Relaxed surfaces of Nb4N5 (P-4m2)

Miller indices refer to the conventional cell with roughly a = 3.0 Å, c = 10.2 Å. A slab's termination, or an adsorbate's site, needn't be the most stable one. Unless it was free, the lattice is the bulk crystal's, which may come from another functional.

A (001) slab (5 N and 4 Nb atoms), relaxed in r2SCAN with the first 5 atoms held:
9
Lattice="3.0031 0 0 0 3.0031 0 0 0 23.4706" pbc="T T F"
N 0 1.502 6.14
Nb 1.502 0 6.757
N 0 0 8.228
Nb 0 1.502 9.64
N 1.502 0 10.325
N 0 1.502 12.324
Nb 1.502 0 12.483
Nb 0 1.502 14.505
N 1.502 0 14.878

A (001) slab with H added as an adsorbate (1 H, 20 N and 16 Nb atoms), relaxed in r2SCAN with the first 24 atoms held:
37
Lattice="6.0062 0 0 0 6.0062 0 0 0 23.4706" pbc="T T F"
N 1.502 0 6.13
N 4.505 0 6.13
N 1.502 3.003 6.13
N 4.505 3.003 6.13
Nb 0 1.502 6.508
Nb 3.003 1.502 6.508
Nb 0 4.505 6.508
Nb 3.003 4.505 6.508
Nb 1.502 0 8.517
Nb 4.505 0 8.517
Nb 1.502 3.003 8.517
Nb 4.505 3.003 8.517
N 0 1.502 8.707
N 3.003 1.502 8.707
N 0 4.505 8.707
N 3.003 4.505 8.707
N 1.502 0 10.645
N 4.505 0 10.645
N 1.502 3.003 10.645
N 4.505 3.003 10.645
Nb 0 1.502 11.33
Nb 3.003 1.502 11.33
Nb 0 4.505 11.33
Nb 3.003 4.505 11.33
N 3.003 0.002 12.723
N 3.003 3.002 12.723
N 0 0.014 12.758
N 0 2.989 12.758
Nb 1.531 3.03 14.162
Nb 4.474 3.03 14.162
Nb 1.531 5.979 14.162
Nb 4.474 5.979 14.162
N 3.002 1.502 14.828
N 0.001 4.505 14.84
N 3.003 4.505 14.796
N 6.005 1.501 14.927
H 6.005 1.501 15.951

A (001) slab (20 N and 16 Nb atoms), relaxed in HSE06+D4 with the first 24 atoms held:
36
Lattice="6.0062 0 0 0 6.0062 0 0 0 23.4706" pbc="T T F"
N 1.502 0 6.13
N 4.505 0 6.13
N 1.502 3.003 6.13
N 4.505 3.003 6.13
Nb 0 1.502 6.508
Nb 3.003 1.502 6.508
Nb 0 4.505 6.508
Nb 3.003 4.505 6.508
Nb 1.502 0 8.517
Nb 4.505 0 8.517
Nb 1.502 3.003 8.517
Nb 4.505 3.003 8.517
N 0 1.502 8.707
N 3.003 1.502 8.707
N 0 4.505 8.707
N 3.003 4.505 8.707
N 1.502 0 10.645
N 4.505 0 10.645
N 1.502 3.003 10.645
N 4.505 3.003 10.645
Nb 0 1.502 11.33
Nb 3.003 1.502 11.33
Nb 0 4.505 11.33
Nb 3.003 4.505 11.33
N 0 0 12.714
N 3.003 0 12.714
N 0 3.003 12.714
N 3.003 3.003 12.714
Nb 1.502 0 14.158
Nb 4.505 0 14.158
Nb 1.502 3.003 14.158
Nb 4.505 3.003 14.158
N 0 1.502 14.76
N 3.003 1.502 14.76
N 0 4.505 14.76
N 3.003 4.505 14.76

A (001) slab with H added as an adsorbate (1 H, 20 N and 16 Nb atoms), relaxed in HSE06+D4 with the first 24 atoms held:
37
Lattice="6.0062 0 0 0 6.0062 0 0 0 23.4706" pbc="T T F"
N 1.502 0 6.13
N 4.505 0 6.13
N 1.502 3.003 6.13
N 4.505 3.003 6.13
Nb 0 1.502 6.508
Nb 3.003 1.502 6.508
Nb 0 4.505 6.508
Nb 3.003 4.505 6.508
Nb 1.502 0 8.517
Nb 4.505 0 8.517
Nb 1.502 3.003 8.517
Nb 4.505 3.003 8.517
N 0 1.502 8.707
N 3.003 1.502 8.707
N 0 4.505 8.707
N 3.003 4.505 8.707
N 1.502 0 10.645
N 4.505 0 10.645
N 1.502 3.003 10.645
N 4.505 3.003 10.645
Nb 0 1.502 11.33
Nb 3.003 1.502 11.33
Nb 0 4.505 11.33
Nb 3.003 4.505 11.33
N 0 0.015 12.722
N 0 2.988 12.723
N 3.003 3.004 12.689
N 3.003 6.005 12.689
Nb 1.532 3.031 14.103
Nb 4.474 3.031 14.103
Nb 1.532 5.978 14.103
Nb 4.474 5.978 14.103
N 3.003 4.505 14.723
N 3.003 1.502 14.757
N 0.001 4.505 14.765
N 0.001 1.501 14.853
H 0.001 1.501 15.874
